Relaxed structures from a DFT study of the Si vacancy at the C core of the basal 90° Shockley partial in SiC (P63mc)

They can include metastable forms and reference structures, such as a clean host or a free molecule. Learned potentials proposed many of the starting structures, and made any amorphous part.

The defect in the dipole's cell (C448Si447), relaxed in r2SCAN:
895
Lattice="19.5527 -20.1928 -1.5565 17.7566 20.1928 1.5522 0 0 12.3107" pbc="T T T"
C 17.573 -17.965 -0.012
Si 19.362 -17.34 -0.007
C 19.449 -15.448 -0.01
Si 15.934 -14.792 -0.01
Si 21.236 -14.822 -0.012
C 15.967 -12.901 -0.01
C 21.28 -12.922 -0.015
Si 14.202 -12.268 -0.009
Si 19.508 -12.286 -0.012
Si 24.854 -12.324 -0.027
C 14.202 -10.395 -0.009
C 19.52 -10.395 -0.012
C 24.867 -10.411 -0.019
Si 12.427 -9.777 -0.007
Si 17.741 -9.763 -0.01
Si 23.085 -9.761 -0.015
Si 28.432 -9.777 -0.022
C 12.41 -7.903 -0.01
C 17.722 -7.871 -0.009
C 23.078 -7.85 -0.012
C 28.443 -7.845 -0.012
Si 8.887 -7.326 -0.018
Si 14.171 -7.273 -0.008
Si 19.491 -7.24 -0.01
Si 24.86 -7.205 -0.012
Si 30.234 -7.216 -0.02
C 8.891 -5.472 -0.03
C 14.131 -5.4 -0.007
C 19.44 -5.351 -0.01
C 24.832 -5.292 -0.006
C 30.262 -5.297 -0.022
Si 5.423 -4.785 -0.006
Si 10.631 -4.814 -0.012
Si 15.875 -4.744 -0.009
Si 21.204 -4.707 -0.012
Si 32.082 -4.695 -0.011
Si 26.621 -4.624 0.029
C 10.615 -2.958 -0.008
C 5.516 -2.877 -0.007
C 15.776 -2.856 -0.007
C 21.091 -2.812 -0.015
C 32.164 -2.788 -0.014
Si 3.803 -2.226 0.02
Si 8.927 -2.219 0.021
Si 13.985 -2.249 -0.012
Si 19.27 -2.198 -0.011
Si 24.645 -2.117 0.009
Si 30.375 -2.111 -0.028
C 13.778 -0.369 0.007
C 19.062 -0.312 -0.01
C 36.011 -0.304 -0.003
C 26.567 -2.688 0.09
C 4.104 -0.339 0.055
Si 6.005 0.264 0.136
Si 27.17 0.539 0.37
Si 9.296 -0.021 1.233
Si 25.08 0.537 1.401
C 8.937 1.977 1.365
C 20.224 -17.98 1.534
Si 22.029 -17.362 1.537
C 22.114 -15.467 1.527
C 16.801 -15.431 1.528
Si 23.914 -14.853 1.516
Si 18.578 -14.806 1.527
C 13.323 -12.877 1.531
C 18.62 -12.911 1.526
C 23.951 -12.944 1.515
Si 16.853 -12.278 1.527
Si 22.176 -12.296 1.522
C 11.547 -10.401 1.532
C 16.858 -10.395 1.528
C 22.191 -10.397 1.524
C 27.538 -10.427 1.515
Si 9.773 -9.793 1.532
Si 15.082 -9.77 1.53
Si 20.408 -9.762 1.527
Si 25.761 -9.765 1.52
C 9.764 -7.927 1.526
C 15.063 -7.888 1.529
C 20.393 -7.863 1.528
C 25.764 -7.841 1.526
Si 11.526 -7.3 1.53
Si 16.824 -7.253 1.529
Si 22.169 -7.228 1.527
Si 27.55 -7.197 1.531
C 6.251 -5.446 1.536
C 11.502 -5.434 1.53
C 16.774 -5.369 1.53
C 22.122 -5.333 1.528
C 27.559 -5.276 1.544
Si 8.027 -4.88 1.503
Si 13.243 -4.778 1.53
Si 18.528 -4.725 1.528
Si 23.895 -4.679 1.531
Si 29.386 -4.662 1.532
C 8.048 -3.058 1.464
C 13.17 -2.896 1.536
C 18.415 -2.832 1.528
C 23.78 -2.784 1.533
C 29.456 -2.763 1.533
Si 11.401 -2.306 1.528
Si 16.61 -2.216 1.532
Si 21.942 -2.175 1.528
Si 33.117 -2.176 1.529
C 11.123 -0.44 1.535
C 1.358 -0.316 1.547
C 16.392 -0.331 1.545
C 21.698 -0.292 1.525
C 33.36 -0.282 1.502
Si 19.898 0.328 1.532
Si 35.159 0.336 1.526
Si 29.925 0.394 1.525
C 14.377 2.17 1.53
C 19.727 2.222 1.534
C 24.911 2.389 1.549
Si 10.726 2.686 1.477
Si 5.162 2.793 1.55
Si 16.15 2.815 1.531
Si 21.47 2.867 1.535
Si 31.854 2.896 1.545
C 10.668 4.607 1.51
C 5.24 4.687 1.53
C 16.064 4.707 1.532
C 21.397 4.753 1.543
C 31.917 4.783 1.545
Si 7.057 5.263 1.487
Si 12.455 5.283 1.523
Si 17.836 5.353 1.536
C 7.078 7.197 1.512
C 12.435 7.201 1.531
C 17.797 7.25 1.54
C 28.424 7.33 1.547
Si 10.649 7.828 1.525
Si 16.01 7.863 1.538
Si 21.342 7.894 1.545
C 10.655 9.752 1.534
C 16.006 9.76 1.541
C 21.331 9.774 1.546
C 26.644 9.79 1.547
Si 14.227 10.392 1.539
Si 19.56 10.401 1.546
Si 24.87 10.399 1.548
C 14.252 12.301 1.545
C 19.577 12.295 1.549
C 24.87 12.271 1.549
Si 16.041 12.926 1.548
C 2.898 -2.863 1.551
Si 6.374 -2.355 1.576
Si 27.663 -2.096 1.606
Si 3.171 0.304 1.564
Si 14.558 0.275 1.554
C 3.342 2.193 1.552
C 30.08 2.289 1.559
Si 26.662 2.995 1.602
C 26.664 4.852 1.575
Si 23.147 5.41 1.551
Si 28.424 5.465 1.55
C 23.119 7.29 1.55
Si 26.65 7.927 1.553
Si 21.354 12.911 1.552
C 16.098 14.822 1.553
C 21.401 14.799 1.555
Si 17.894 15.45 1.556
C 18.007 17.347 1.563
Si 16.257 17.993 1.557
C 28.155 -0.24 1.737
C 6.75 -0.526 1.81
C 8.252 -0.561 2.623
Si 8.792 -2.383 2.991
Si 24.686 -2.121 3.041
C 30.819 -0.251 3.015
C 24.415 -0.237 2.997
Si 22.559 0.361 3.043
Si 7.928 2.675 2.954
C 7.951 4.606 3.008
Si 9.754 5.249 3.045
C 17.568 -17.964 3.066
Si 19.357 -17.34 3.069
C 19.447 -15.448 3.066
Si 15.945 -14.779 3.068
Si 21.234 -14.821 3.063
C 15.974 -12.894 3.068
C 21.279 -12.921 3.061
Si 14.205 -12.271 3.071
Si 19.507 -12.286 3.065
Si 24.854 -12.318 3.051
C 14.204 -10.398 3.07
C 19.519 -10.395 3.066
C 24.867 -10.407 3.059
Si 12.429 -9.783 3.069
Si 17.74 -9.764 3.067
Si 23.085 -9.76 3.063
Si 28.431 -9.775 3.058
C 12.414 -7.913 3.065
C 17.72 -7.873 3.068
C 23.078 -7.849 3.065
C 28.442 -7.843 3.07
Si 8.884 -7.335 3.068
Si 14.172 -7.277 3.067
Si 19.49 -7.241 3.067
Si 24.86 -7.205 3.065
Si 30.235 -7.216 3.073
C 8.879 -5.481 3.058
C 14.133 -5.402 3.066
C 19.437 -5.352 3.067
C 24.835 -5.294 3.066
C 30.264 -5.297 3.083
Si 5.408 -4.812 3.088
Si 10.619 -4.824 3.064
Si 15.874 -4.743 3.068
Si 21.202 -4.709 3.066
Si 32.089 -4.703 3.075
Si 26.624 -4.626 3.073
C 5.486 -2.934 3.109
C 10.571 -2.935 3.07
C 15.771 -2.852 3.071
C 21.084 -2.816 3.066
C 32.184 -2.806 3.08
C 26.575 -2.692 3.077
Si 3.78 -2.244 3.1
Si 13.976 -2.248 3.076
Si 19.266 -2.199 3.067
Si 30.414 -2.115 3.071
C 13.683 -0.37 3.115
C 3.966 -0.347 3.12
C 19.051 -0.314 3.063
C 36.004 -0.303 3.075
Si 11.79 0.209 3.14
Si 0.507 0.321 3.093
Si 17.248 0.309 3.07
Si 32.562 0.36 3.053
C 6.05 2.124 3.07
C 11.647 2.103 3.058
C 17.071 2.203 3.067
C 22.357 2.249 3.076
C 32.706 2.255 3.078
C 27.525 2.379 3.148
Si 13.444 2.768 3.066
Si 18.825 2.843 3.069
Si 24.072 2.933 3.099
Si 34.479 2.872 3.078
Si 29.274 3.002 3.094
C 13.37 4.668 3.065
C 18.741 4.731 3.074
C 24.031 4.806 3.101
C 29.298 4.855 3.085
Si 15.152 5.326 3.071
Si 20.5 5.377 3.079
Si 31.067 5.441 3.084
Si 25.782 5.452 3.109
C 9.755 7.183 3.063
C 15.119 7.231 3.076
C 20.464 7.267 3.083
C 25.77 7.32 3.095
Si 7.978 7.841 3.057
Si 13.328 7.846 3.072
Si 18.683 7.879 3.08
Si 23.995 7.913 3.089
Si 29.308 7.928 3.086
C 13.33 9.755 3.077
C 18.673 9.768 3.082
C 23.984 9.781 3.086
Si 11.551 10.405 3.074
Si 16.898 10.397 3.081
Si 22.212 10.397 3.087
C 11.568 12.332 3.081
C 16.921 12.296 3.085
C 22.216 12.278 3.09
Si 13.366 12.943 3.082
Si 18.702 12.92 3.089
Si 23.988 12.879 3.087
C 13.413 14.845 3.086
C 18.758 14.811 3.094
Si 20.544 15.434 3.096
Si 15.223 15.464 3.091
C 15.33 17.363 3.093
Si 18.916 17.981 3.1
Si 5.754 0.241 3.176
Si 27.875 0.566 3.443
Si 8.317 0.205 4.359
Si 29.969 0.541 4.473
C 8.785 2.069 4.499
C 20.218 -17.977 4.607
Si 22.019 -17.356 4.607
C 22.111 -15.462 4.601
C 16.8 -15.433 4.607
Si 18.578 -14.808 4.606
Si 23.911 -14.845 4.588
C 13.32 -12.885 4.61
C 18.62 -12.912 4.605
C 23.95 -12.939 4.591
Si 16.853 -12.278 4.607
Si 22.175 -12.295 4.599
C 11.549 -10.401 4.61
C 16.858 -10.395 4.608
C 22.19 -10.396 4.602
C 27.537 -10.425 4.595
Si 9.773 -9.798 4.612
Si 15.082 -9.769 4.608
Si 20.408 -9.76 4.604
Si 25.76 -9.763 4.599
C 9.764 -7.935 4.607
C 15.061 -7.887 4.608
C 20.394 -7.861 4.605
C 25.762 -7.838 4.605
Si 11.529 -7.314 4.601
Si 16.824 -7.253 4.607
Si 22.171 -7.225 4.604
Si 27.545 -7.188 4.61
C 6.255 -5.456 4.621
C 11.508 -5.454 4.595
C 16.774 -5.37 4.607
C 22.129 -5.328 4.605
C 27.537 -5.251 4.623
Si 8.02 -4.868 4.596
Si 13.249 -4.793 4.607
Si 18.528 -4.725 4.606
Si 23.907 -4.672 4.604
Si 29.341 -4.612 4.608
C 8.048 -3.014 4.571
C 2.889 -2.86 4.641
C 13.181 -2.914 4.61
C 18.415 -2.833 4.606
C 23.814 -2.768 4.595
C 29.34 -2.635 4.605
Si 11.411 -2.362 4.631
Si 6.372 -2.293 4.646
Si 16.614 -2.216 4.607
Si 21.955 -2.173 4.597
Si 33.129 -2.177 4.611
C 1.355 -0.316 4.647
C 16.407 -0.331 4.606
C 21.701 -0.292 4.572
C 33.361 -0.284 4.608
Si 14.59 0.282 4.613
Si 19.9 0.329 4.589
Si 35.159 0.337 4.618
Si 25.121 0.388 4.597
C 3.356 2.191 4.636
C 14.396 2.176 4.599
C 19.724 2.222 4.606
C 24.958 2.287 4.631
C 30.138 2.392 4.623
Si 10.68 2.67 4.578
Si 5.189 2.785 4.625
Si 16.161 2.821 4.604
Si 21.464 2.868 4.611
Si 31.888 2.939 4.619
C 10.65 4.605 4.594
C 5.248 4.685 4.609
C 16.071 4.711 4.609
C 21.394 4.755 4.618
C 31.937 4.811 4.621
Si 7.059 5.278 4.574
Si 12.449 5.284 4.602
Si 17.84 5.356 4.613
Si 23.141 5.422 4.627
Si 28.424 5.453 4.634
C 7.078 7.206 4.594
C 12.433 7.204 4.609
C 17.799 7.252 4.618
C 23.116 7.298 4.628
C 28.425 7.323 4.627
Si 10.65 7.839 4.603
Si 16.012 7.866 4.615
Si 21.34 7.895 4.624
Si 26.651 7.924 4.632
C 10.656 9.759 4.612
C 16.007 9.762 4.618
C 21.328 9.773 4.625
C 26.644 9.786 4.625
Si 14.228 10.396 4.616
Si 19.557 10.399 4.624
Si 24.868 10.394 4.626
C 14.251 12.305 4.621
C 19.571 12.29 4.628
C 24.865 12.265 4.626
Si 16.041 12.927 4.625
Si 21.346 12.903 4.63
C 16.098 14.823 4.629
C 21.388 14.785 4.636
Si 17.894 15.451 4.633
C 18.008 17.351 4.639
Si 16.255 17.993 4.633
Si 27.382 -2.066 4.673
C 6.564 -0.397 4.729
Si 3.169 0.302 4.673
Si 26.668 2.977 4.676
C 26.662 4.839 4.651
C 11.003 -0.534 4.823
C 26.896 -0.233 4.799
C 9.461 -0.554 5.569
Si 8.982 -2.375 6.022
C 17.572 -17.965 6.143
Si 19.36 -17.34 6.147
C 19.449 -15.448 6.145
Si 15.935 -14.792 6.145
Si 21.236 -14.821 6.142
C 15.967 -12.902 6.145
C 21.28 -12.921 6.14
Si 14.203 -12.269 6.147
Si 19.508 -12.286 6.143
Si 24.852 -12.32 6.132
C 14.203 -10.397 6.147
C 19.519 -10.395 6.143
C 24.866 -10.408 6.138
Si 12.428 -9.782 6.149
Si 17.741 -9.763 6.145
Si 23.084 -9.76 6.141
Si 28.432 -9.775 6.135
C 12.411 -7.909 6.148
C 17.721 -7.872 6.145
C 23.078 -7.849 6.143
C 28.442 -7.843 6.144
Si 8.883 -7.336 6.146
Si 14.172 -7.277 6.148
Si 19.491 -7.24 6.144
Si 24.86 -7.204 6.144
Si 30.235 -7.216 6.137
C 8.889 -5.484 6.133
C 14.132 -5.402 6.149
C 19.44 -5.351 6.144
C 24.832 -5.291 6.149
C 30.262 -5.296 6.134
Si 15.877 -4.746 6.147
Si 21.205 -4.707 6.143
Si 32.082 -4.695 6.145
C 15.78 -2.856 6.148
C 21.092 -2.812 6.138
C 32.165 -2.788 6.141
Si 19.273 -2.198 6.141
Si 30.376 -2.111 6.127
C 19.07 -0.312 6.137
C 24.237 -0.261 6.101
C 30.642 -0.218 6.08
Si 17.259 0.31 6.142
Si 22.493 0.351 6.124
Si 32.495 0.371 6.126
C 11.69 2.117 6.116
C 17.075 2.204 6.144
C 22.347 2.248 6.147
Si 7.946 2.722 6.077
Si 13.47 2.788 6.131
Si 18.829 2.842 6.148
C 7.953 4.636 6.116
C 13.382 4.683 6.14
Si 9.759 5.272 6.128
Si 15.161 5.334 6.146
C 9.757 7.197 6.141
Si 7.977 7.846 6.139
Si 13.333 7.851 6.148
Si 10.65 -4.879 6.151
Si 5.412 -4.8 6.158
Si 26.621 -4.624 6.184
C 10.657 -3.052 6.156
C 5.493 -2.912 6.173
C 26.567 -2.688 6.245
Si 13.993 -2.252 6.151
Si 3.789 -2.232 6.186
Si 24.645 -2.117 6.164
C 13.792 -0.366 6.157
C 4.039 -0.337 6.242
C 36.009 -0.304 6.154
Si 11.993 0.223 6.197
Si 0.494 0.324 6.172
C 6.083 2.152 6.184
C 32.695 2.257 6.157
C 27.514 2.357 6.227
Si 24.066 2.938 6.153
Si 34.475 2.869 6.159
Si 29.266 2.95 6.177
C 18.743 4.731 6.153
C 24.028 4.808 6.159
C 29.291 4.824 6.171
Si 20.502 5.376 6.158
Si 25.782 5.449 6.183
Si 31.06 5.429 6.162
C 15.123 7.236 6.153
C 20.464 7.266 6.162
C 25.77 7.318 6.173
Si 18.683 7.879 6.159
Si 23.994 7.911 6.168
Si 29.309 7.928 6.164
C 13.333 9.757 6.154
C 18.673 9.767 6.162
C 23.984 9.779 6.166
Si 11.553 10.402 6.154
Si 16.898 10.397 6.16
Si 22.211 10.396 6.165
C 11.574 12.321 6.16
C 16.919 12.297 6.164
C 22.217 12.276 6.168
Si 13.369 12.941 6.163
Si 18.7 12.92 6.167
Si 23.99 12.873 6.168
C 13.419 14.842 6.168
C 18.754 14.811 6.173
Si 20.54 15.434 6.178
Si 15.226 15.463 6.17
C 15.337 17.362 6.173
Si 18.911 17.981 6.185
Si 5.907 0.263 6.293
Si 27.17 0.539 6.526
Si 9.426 0.229 7.41
C 8.099 -2.956 7.601
Si 25.08 0.537 7.557
C 8.966 2.1 7.559
Si 10.768 2.755 7.648
C 20.22 -17.978 7.691
Si 22.022 -17.357 7.691
C 22.11 -15.464 7.683
C 16.802 -15.431 7.684
Si 23.909 -14.85 7.673
Si 18.578 -14.806 7.683
C 13.323 -12.877 7.686
C 18.62 -12.911 7.682
C 23.949 -12.943 7.673
Si 16.853 -12.278 7.683
Si 22.174 -12.296 7.678
C 11.547 -10.399 7.69
C 16.858 -10.395 7.683
C 22.19 -10.397 7.68
C 27.539 -10.426 7.674
Si 9.772 -9.791 7.692
Si 15.083 -9.771 7.686
Si 20.407 -9.762 7.682
Si 25.761 -9.765 7.677
C 9.763 -7.923 7.69
C 15.063 -7.889 7.686
C 20.393 -7.863 7.683
C 25.764 -7.841 7.682
Si 11.531 -7.311 7.695
Si 16.825 -7.254 7.685
Si 22.169 -7.228 7.682
Si 27.55 -7.197 7.687
C 11.512 -5.453 7.699
C 6.27 -5.426 7.694
C 16.777 -5.371 7.685
C 22.122 -5.333 7.683
C 27.559 -5.275 7.7
Si 8.046 -4.829 7.658
Si 13.247 -4.78 7.689
Si 18.531 -4.726 7.683
Si 23.895 -4.679 7.686
Si 29.386 -4.662 7.687
C 2.892 -2.863 7.716
C 13.177 -2.893 7.691
C 18.422 -2.834 7.681
C 23.78 -2.784 7.688
C 29.456 -2.763 7.689
Si 6.386 -2.33 7.71
Si 11.407 -2.304 7.684
Si 16.621 -2.216 7.686
Si 21.943 -2.176 7.683
Si 33.117 -2.176 7.685
C 11.178 -0.42 7.721
C 1.341 -0.315 7.717
C 16.428 -0.331 7.683
C 21.698 -0.292 7.68
C 33.359 -0.282 7.658
Si 3.14 0.311 7.731
Si 14.618 0.282 7.697
Si 19.899 0.328 7.686
Si 35.158 0.336 7.683
Si 29.925 0.394 7.68
C 3.328 2.199 7.703
C 14.399 2.177 7.675
C 19.728 2.222 7.688
C 30.081 2.289 7.715
C 24.911 2.389 7.705
Si 5.143 2.814 7.682
Si 16.163 2.822 7.683
Si 21.47 2.867 7.69
Si 31.854 2.896 7.701
C 5.235 4.702 7.683
C 10.688 4.651 7.666
C 16.072 4.713 7.687
C 21.397 4.753 7.698
C 31.918 4.782 7.7
C 26.664 4.852 7.731
Si 7.051 5.282 7.658
Si 12.472 5.307 7.68
Si 17.84 5.356 7.692
Si 23.147 5.409 7.707
Si 28.424 5.464 7.706
C 7.077 7.207 7.68
C 12.442 7.217 7.687
C 17.799 7.252 7.697
C 23.12 7.29 7.707
C 28.425 7.33 7.703
Si 10.652 7.837 7.685
Si 16.013 7.867 7.694
Si 21.343 7.893 7.703
Si 26.651 7.925 7.71
C 10.656 9.757 7.693
C 16.007 9.762 7.698
C 21.33 9.773 7.704
C 26.644 9.787 7.706
Si 14.228 10.394 7.697
Si 19.559 10.399 7.702
Si 24.868 10.395 7.706
C 14.251 12.302 7.702
C 19.574 12.291 7.706
C 24.867 12.264 7.706
Si 16.04 12.926 7.704
Si 21.349 12.906 7.707
C 16.097 14.822 7.709
C 21.393 14.79 7.714
Si 17.892 15.45 7.713
C 18.005 17.347 7.721
Si 16.255 17.993 7.714
Si 27.663 -2.095 7.762
Si 26.661 2.995 7.757
C 6.732 -0.492 7.929
C 28.156 -0.24 7.892
C 8.232 -0.396 8.76
Si 7.894 2.655 9.082
C 17.568 -17.964 9.224
Si 19.357 -17.339 9.227
C 19.446 -15.447 9.223
Si 15.945 -14.778 9.224
Si 21.233 -14.82 9.221
C 15.974 -12.894 9.223
C 21.278 -12.921 9.218
Si 14.205 -12.27 9.226
Si 19.507 -12.286 9.221
Si 24.854 -12.324 9.209
C 14.204 -10.397 9.226
C 19.519 -10.395 9.222
C 24.868 -10.411 9.215
Si 12.43 -9.781 9.229
Si 17.74 -9.764 9.223
Si 23.085 -9.761 9.219
Si 28.432 -9.776 9.215
C 12.416 -7.912 9.229
C 17.721 -7.873 9.224
C 23.079 -7.85 9.221
C 28.442 -7.844 9.226
Si 8.883 -7.307 9.225
Si 14.174 -7.274 9.225
Si 19.49 -7.241 9.223
Si 24.861 -7.206 9.221
Si 30.235 -7.216 9.229
C 8.881 -5.436 9.217
C 14.136 -5.401 9.223
C 19.438 -5.353 9.223
C 24.835 -5.295 9.222
C 30.264 -5.297 9.239
Si 5.421 -4.795 9.242
Si 10.627 -4.8 9.22
Si 15.879 -4.744 9.224
Si 21.202 -4.709 9.222
Si 32.088 -4.703 9.231
Si 26.624 -4.626 9.229
C 10.586 -2.921 9.212
C 15.784 -2.855 9.223
C 21.086 -2.817 9.221
C 32.183 -2.806 9.236
C 26.575 -2.692 9.233
Si 8.852 -2.27 9.161
Si 13.995 -2.242 9.234
Si 19.269 -2.2 9.223
Si 24.686 -2.121 9.197
Si 30.413 -2.115 9.226
C 13.792 -0.361 9.225
C 19.055 -0.315 9.219
C 30.819 -0.251 9.171
C 35.998 -0.302 9.235
C 24.414 -0.237 9.153
Si 17.256 0.308 9.226
Si 22.557 0.361 9.2
Si 32.561 0.36 9.209
C 11.696 2.105 9.187
C 6.011 2.151 9.194
C 17.075 2.203 9.223
C 22.356 2.249 9.232
C 32.706 2.256 9.234
Si 13.473 2.776 9.216
Si 18.827 2.843 9.226
Si 34.479 2.872 9.234
Si 29.274 3.002 9.25
C 7.953 4.583 9.187
C 13.383 4.673 9.218
C 18.742 4.732 9.231
C 29.298 4.855 9.24
Si 9.756 5.242 9.205
Si 15.16 5.331 9.228
Si 20.501 5.377 9.236
Si 31.067 5.441 9.239
C 9.753 7.178 9.221
C 15.122 7.235 9.232
C 20.464 7.268 9.24
Si 7.977 7.843 9.22
Si 13.33 7.846 9.231
Si 18.684 7.88 9.237
Si 23.995 7.913 9.247
Si 29.308 7.929 9.243
C 13.33 9.755 9.236
C 18.673 9.768 9.24
C 23.985 9.782 9.245
Si 11.551 10.405 9.233
Si 16.899 10.397 9.238
Si 22.215 10.402 9.243
C 11.568 12.332 9.238
C 16.921 12.297 9.243
C 22.223 12.286 9.246
Si 13.366 12.943 9.239
Si 18.702 12.92 9.245
Si 23.998 12.89 9.244
C 13.412 14.845 9.242
Si 15.222 15.464 9.247
C 15.329 17.364 9.249
C 5.513 -2.909 9.255
Si 3.79 -2.243 9.254
C 3.977 -0.344 9.286
Si 11.935 0.197 9.283
Si 0.498 0.324 9.257
Si 5.741 0.285 9.269
C 27.525 2.379 9.304
Si 24.071 2.933 9.255
C 24.031 4.806 9.257
Si 25.782 5.452 9.265
C 25.77 7.319 9.252
C 18.757 14.811 9.251
Si 20.542 15.433 9.254
Si 18.91 17.981 9.262
Si 27.875 0.566 9.598
C 8.024 0.334 10.163
Si 29.968 0.541 10.628
C 8.615 1.724 10.595
Si 23.911 -14.853 10.749
C 23.949 -12.946 10.747
C 27.539 -10.431 10.749
C 21.698 -0.293 10.73
Si 19.896 0.328 10.75
Si 10.724 2.582 10.704
C 10.631 4.546 10.739
Si 7.058 5.259 10.737
C 20.222 -17.977 10.764
Si 22.023 -17.356 10.769
C 22.111 -15.464 10.758
C 16.799 -15.433 10.763
Si 18.577 -14.807 10.763
C 13.32 -12.883 10.765
C 18.619 -12.912 10.761
Si 16.853 -12.277 10.763
Si 22.175 -12.297 10.755
C 11.548 -10.399 10.766
C 16.858 -10.395 10.763
C 22.191 -10.398 10.757
Si 9.773 -9.79 10.764
Si 15.083 -9.768 10.764
Si 20.408 -9.761 10.76
Si 25.762 -9.766 10.754
C 9.766 -7.924 10.757
C 15.063 -7.886 10.764
C 20.395 -7.861 10.761
C 25.763 -7.84 10.76
Si 11.527 -7.294 10.76
Si 16.825 -7.253 10.763
Si 22.172 -7.226 10.76
Si 27.545 -7.189 10.765
C 6.281 -5.418 10.773
C 11.503 -5.427 10.757
C 16.775 -5.37 10.763
C 22.129 -5.328 10.761
C 27.537 -5.252 10.779
Si 8.047 -4.792 10.763
Si 13.249 -4.776 10.761
Si 18.529 -4.726 10.762
Si 23.906 -4.672 10.759
Si 29.34 -4.612 10.764
C 2.897 -2.857 10.791
C 8.107 -2.881 10.754
C 13.178 -2.911 10.76
C 18.418 -2.834 10.762
C 23.814 -2.768 10.751
C 29.339 -2.635 10.761
Si 6.412 -2.252 10.765
Si 11.404 -2.268 10.761
Si 16.617 -2.218 10.765
Si 21.954 -2.173 10.754
Si 33.127 -2.177 10.767
Si 27.381 -2.067 10.828
C 11.2 -0.483 10.774
C 1.363 -0.314 10.803
C 6.798 -0.275 10.797
C 16.42 -0.333 10.768
C 33.359 -0.283 10.765
Si 3.178 0.307 10.835
Si 14.604 0.274 10.771
Si 35.155 0.337 10.776
Si 25.12 0.388 10.753
C 3.35 2.193 10.79
C 14.402 2.172 10.757
C 19.722 2.221 10.764
C 24.958 2.287 10.786
C 30.138 2.392 10.778
Si 5.173 2.786 10.78
Si 16.163 2.818 10.763
Si 21.463 2.867 10.768
Si 31.888 2.939 10.775
Si 26.668 2.977 10.831
C 5.244 4.681 10.766
C 16.072 4.709 10.765
C 21.394 4.755 10.775
C 26.662 4.839 10.807
C 31.937 4.812 10.776
Si 12.447 5.258 10.754
Si 17.84 5.355 10.77
Si 23.141 5.423 10.783
Si 28.424 5.454 10.789
C 7.078 7.193 10.752
C 12.426 7.187 10.763
C 17.799 7.252 10.774
C 23.116 7.299 10.784
C 28.424 7.324 10.783
Si 10.647 7.828 10.761
Si 16.012 7.865 10.772
Si 21.341 7.898 10.78
Si 26.651 7.926 10.788
C 10.655 9.752 10.769
C 16.007 9.762 10.776
C 21.331 9.778 10.781
C 26.643 9.788 10.782
Si 14.228 10.395 10.774
Si 19.559 10.402 10.78
Si 24.871 10.402 10.783
C 14.251 12.304 10.778
C 19.577 12.294 10.783
C 24.871 12.277 10.783
Si 16.041 12.927 10.781
Si 21.353 12.91 10.785
C 16.097 14.823 10.785
C 21.399 14.795 10.792
Si 17.893 15.452 10.79
C 18.005 17.351 10.798
Si 16.252 17.994 10.791
C 26.895 -0.233 10.954
C 30.641 -0.217 12.235
Si 7.914 2.596 12.216
C 7.958 4.561 12.247
C 24.236 -0.261 12.256
Si 11.936 0.188 12.271
Si 0.497 0.324 12.327
Si 17.245 0.308 12.31
Si 22.493 0.351 12.28
Si 32.494 0.371 12.282
C 6.061 2.138 12.343
C 11.681 2.089 12.266
C 17.07 2.202 12.306
C 22.347 2.248 12.303
C 32.694 2.257 12.312
Si 13.46 2.77 12.284
Si 18.826 2.84 12.306
Si 24.066 2.938 12.308
Si 34.475 2.87 12.316
Si 29.266 2.95 12.332
C 13.375 4.666 12.295
C 18.741 4.729 12.31
C 24.028 4.808 12.315
C 29.291 4.824 12.326
Si 9.749 5.225 12.279
Si 15.155 5.327 12.301
Si 20.501 5.376 12.314
Si 25.782 5.45 12.338
Si 31.06 5.43 12.317
C 9.754 7.169 12.294
C 15.119 7.23 12.307
C 20.464 7.267 12.317
C 25.769 7.318 12.328
Si 7.978 7.837 12.292
Si 13.327 7.838 12.303
Si 18.683 7.879 12.315
Si 23.995 7.914 12.323
Si 29.308 7.93 12.32
C 13.331 9.749 12.308
C 18.674 9.768 12.317
C 23.986 9.783 12.32
Si 11.553 10.398 12.309
Si 16.899 10.397 12.315
Si 22.216 10.404 12.32
C 11.574 12.319 12.315
C 16.921 12.297 12.319
C 22.228 12.29 12.323
Si 13.368 12.94 12.318
Si 18.703 12.922 12.322
Si 24.004 12.896 12.323
C 13.418 14.842 12.324
C 18.758 14.813 12.327
Si 20.544 15.438 12.332
Si 15.225 15.463 12.325
C 15.335 17.362 12.33
Si 18.915 17.982 12.34
C 27.514 2.357 12.382
